Relaxed structures: P21/c La2SiO5(010) on Pa-3 MgSe2(100)

2 cells of La2SiO5(010) on 3 of MgSe2(100), with [100] along [011]; the film is strained by +2.9% and −1.9% in the plane and −0.5% along its normal. The learned potential PET-MAD placed the film on the substrate, for up to three pairs of terminations. DFT then relaxed up to 6 Å on each side of the interface, with the rest of the substrate held and the rest of the film rigid, and the same atoms of each slab alone.

The strained slab of P21/c La2SiO5(010) alone (40 La, 100 O and 20 Si atoms), relaxed in r2SCAN+rVV10:
160
Lattice="6.4411 6.4411 0 -12.8822 6.4411 0 0 0 32" pbc="T T F"
O -1.865 3.36 6.784
O -8.306 6.581 6.784
O 3.396 7.417 7.547
O -3.045 10.638 7.547
O -1.293 7.523 7.602
O -7.734 10.744 7.602
La 1.004 7.318 7.688
La -5.437 10.539 7.688
La -2.219 5.43 7.835
La -8.66 8.651 7.835
Si -2.206 2.313 7.941
Si -8.647 5.534 7.941
O 0.093 5.16 8.101
O -6.348 8.38 8.101
O 2.042 3.292 8.389
O -4.399 6.513 8.389
O -0.984 1.711 8.921
O -7.426 4.931 8.921
O -3.086 3.243 9.008
O -9.527 6.463 9.008
Si 1.158 4.456 9.118
Si -5.283 7.677 9.118
La 4.529 5.859 9.252
La -1.912 9.08 9.252
O 0.574 8.763 9.387
O -5.867 11.984 9.387
O 2.041 5.802 9.511
O -4.4 9.022 9.511
La 1.376 1.375 9.805
La -5.065 4.595 9.805
O -2.696 5.425 10.393
O -9.137 8.646 10.393
O 0.497 3.815 10.452
O -5.944 7.035 10.452
La -1.795 2.944 11.129
La -8.236 6.164 11.129
O 3.803 7.168 11.313
La 1.345 7.366 11.321
O -1.238 7.484 11.259
O -2.638 10.389 11.313
La -5.096 10.587 11.321
O -7.679 10.705 11.259
O -4.152 3.194 11.743
Si -2.104 6.174 11.696
O -10.593 6.415 11.743
Si -8.545 9.395 11.696
O 0.349 1.666 12.01
O -6.092 4.887 12.01
O -1.287 5.039 12.555
O -7.728 8.259 12.555
O 3.253 3.537 12.805
Si -5.204 3.794 12.843
O -3.188 6.758 12.805
Si -11.645 7.014 12.843
La 4.203 5.783 13.216
O 1.744 5.99 13.197
O 0.315 8.947 13.248
La -2.238 9.004 13.216
O -4.697 9.211 13.197
O -6.126 12.167 13.248
La 0.864 3.776 13.413
La -5.577 6.997 13.413
O -1.331 2.866 14.124
O -4.552 4.475 14.146
O -7.772 6.087 14.124
O -10.993 7.695 14.146
La -2.357 5.387 14.855
La -8.798 8.607 14.855
O 3.535 7.339 15.018
O -2.906 10.559 15.018
La 0.984 7.394 15.053
O -1.476 7.599 15.073
La -5.457 10.614 15.053
O -7.917 10.82 15.073
Si -1.983 2.184 15.425
Si -8.425 5.404 15.425
O 0.031 5.144 15.463
O -6.41 8.365 15.463
O 1.937 3.43 15.713
O -4.504 6.651 15.713
O -2.826 3.294 16.289
O -9.267 6.515 16.289
O -0.925 1.573 16.534
O -7.366 4.794 16.534
Si 1.091 4.54 16.574
Si -5.35 7.761 16.574
La 4.565 5.768 16.944
O 0.584 8.782 16.926
La -1.876 8.989 16.944
O -5.857 12.003 16.926
O 2.01 5.83 16.978
O -4.431 9.05 16.978
La -4.978 4.557 17.145
La -11.42 7.778 17.145
O 0.441 3.857 17.876
O -2.784 5.467 17.854
O -6 7.078 17.876
O -9.225 8.688 17.854
La -1.757 2.945 18.587
La -8.198 6.166 18.587
O 3.801 7.171 18.803
O -1.21 7.439 18.75
La 1.344 7.379 18.784
O -2.64 10.392 18.803
La -5.097 10.6 18.784
O -7.651 10.66 18.75
O -4.144 3.185 19.195
Si -2.131 6.15 19.155
O -10.586 6.406 19.195
Si -8.572 9.371 19.155
O 0.392 1.682 19.442
O -6.049 4.903 19.442
O -1.245 5.059 19.987
O -7.686 8.28 19.987
O 3.259 3.528 20.25
Si -5.23 3.769 20.3
O -3.182 6.749 20.25
Si -11.671 6.989 20.3
La 4.199 5.805 20.679
O 1.734 5.998 20.692
O 0.351 8.897 20.729
La -2.242 9.026 20.679
O -4.707 9.218 20.692
O -6.09 12.118 20.729
La 0.897 3.789 20.863
La -5.544 7.009 20.863
O -1.376 2.9 21.558
O -4.632 4.514 21.597
O -7.817 6.12 21.558
O -11.073 7.734 21.597
La -2.268 5.36 22.207
La -8.71 8.581 22.207
O 3.518 7.352 22.501
O -2.922 10.572 22.501
O -1.486 7.649 22.612
O -7.927 10.87 22.612
La 1.025 7.318 22.753
La -5.416 10.538 22.753
Si -2.047 2.264 22.89
Si -8.488 5.485 22.89
O 2.177 3.481 22.979
O -4.264 6.702 22.979
O 0.088 5.021 23.067
O -6.353 8.241 23.067
O -2.946 3.425 23.601
O -9.387 6.646 23.601
O -0.988 1.563 23.912
O -7.429 4.784 23.912
Si 1.302 4.413 24.049
Si -5.139 7.634 24.049
La -5.12 4.515 24.15
La -11.561 7.735 24.15
La 4.542 5.837 24.338
La -1.9 9.058 24.338
O 2.148 5.744 24.439
O 0.39 8.854 24.409
O -4.293 8.964 24.439
O -6.051 12.074 24.409
O 0.958 3.366 25.202
O -5.483 6.587 25.202
